Relaxed crystal structures

Cu2ZrTe3 (C2/m), relaxed in r2SCAN:
{"group": "C2/m", "cell": {"a": 20.554, "b": 4.09, "c": 7.361, "beta": 99.2}, "sites": [["Cu", "4i", 0.0491, 0, 0.1489], ["Cu", "4i", 0.2855, 0, 0.5759], ["Zr", "4i", 0.3536, 0, 0.9486], ["Te", "4i", 0.0788, 0, 0.8217], ["Te", "4i", 0.2498, 0, 0.2209], ["Te", "4i", 0.4144, 0, 0.6404]]}

TlCuTe (P4/nmm), relaxed in r2SCAN:
{"group": "P4/nmm", "origin": 2, "cell": {"a": 4.396, "c": 8.327}, "sites": [["Cu", "2a", 0.75, 0.25, 0], ["Te", "2c", 0.25, 0.25, 0.1847], ["Tl", "2c", 0.25, 0.25, 0.6592]]}

YCu3Te3 (R-3), relaxed in r2SCAN:
{"group": "R-3", "cell": {"a": 7.407, "c": 21.117}, "sites": [["Y", "6c", 0, 0, 0.337], ["Te", "18f", 0.3209, 0.007, 0.0827], ["Cu", "18f", 0.3179, -0.037, 0.2064]]}

AgCu3ZrTe4 (P-43m), relaxed in r2SCAN:
{"group": "P-43m", "cell": {"a": 6.237}, "sites": [["Zr", "1a", 0, 0, 0], ["Ag", "1b", 0.5, 0.5, 0.5], ["Cu", "3d", 0.5, 0, 0], ["Te", "4e", 0.249, 0.249, 0.249]]}

BaCu2Te2 (I4/mmm), no spin, relaxed in r2SCAN:
{"group": "I4/mmm", "cell": {"a": 4.278, "c": 14.149}, "sites": [["Ba", "2a", 0, 0, 0], ["Cu", "4d", 0, 0.5, 0.25], ["Te", "4e", 0, 0, 0.3616]]}

CaCu2Te2 (P-3m1), relaxed in r2SCAN:
{"group": "P-3m1", "cell": {"a": 4.355, "c": 7.25}, "sites": [["Ca", "1a", 0, 0, 0], ["Te", "2d", "1/3", "2/3", 0.2614], ["Cu", "2d", "1/3", "2/3", 0.6285]]}

Tl2Cu2ZrTe4 (P42/mcm), relaxed in r2SCAN:
{"group": "P4_2/mcm", "cell": {"a": 6.115, "c": 14.55}, "sites": [["Zr", "2b", 0, 0, 0.25], ["Cu", "4e", 0, 0.5, 0.25], ["Tl", "4j", 0.2235, 0.2235, 0.5], ["Te", "8o", 0.2616, 0.2616, 0.1443]]}

Tl2Cu2ZrTe4 (P42/nnm), no spin, relaxed in r2SCAN:
{"group": "P4_2/nnm", "origin": 1, "cell": {"a": 6.124, "c": 14.459}, "sites": [["Zr", "2a", 0, 0, 0], ["Cu", "4c", 0, 0.5, 0], ["Tl", "4f", 0.75, 0.75, 0.75], ["Te", "8m", 0.2605, 0.2605, 0.1064]]}

Tl2Cu2ZrTe4 (C222), no spin, relaxed in r2SCAN:
{"group": "C222", "cell": {"a": 6.127, "b": 14.452, "c": 6.122}, "sites": [["Zr", "2a", 0, 0, 0], ["Cu", "2b", 0, 0.5, 0], ["Cu", "2d", 0, 0, 0.5], ["Tl", "4k", 0.25, 0.25, 0.7758], ["Te", "8l", 0.2608, 0.1062, 0.2613]]}

K2Cu2ZrTe4 (P42/nnm), relaxed in r2SCAN:
{"group": "P4_2/nnm", "origin": 1, "cell": {"a": 6.173, "c": 14.573}, "sites": [["Zr", "2a", 0, 0, 0], ["Cu", "4c", 0, 0.5, 0], ["K", "4f", 0.75, 0.75, 0.75], ["Te", "8m", 0.2591, 0.2591, 0.1048]]}
